Relaxed crystal structures

LiErMg3O5 (Imm2), relaxed in r2SCAN:
{"group": "Imm2", "cell": {"a": 3.101, "b": 4.223, "c": 15.666}, "sites": [["Er", "2a", 0, 0, 0.003], ["Li", "2a", 0, 0, 0.6237], ["Mg", "2a", 0, 0, 0.2007], ["Mg", "2a", 0, 0, 0.3875], ["Mg", "2a", 0, 0, 0.7926], ["O", "2b", 0, 0.5, 0.9766], ["O", "2b", 0, 0.5, 0.603], ["O", "2b", 0, 0.5, 0.2044], ["O", "2b", 0, 0.5, 0.3927], ["O", "2b", 0, 0.5, 0.7943]]}
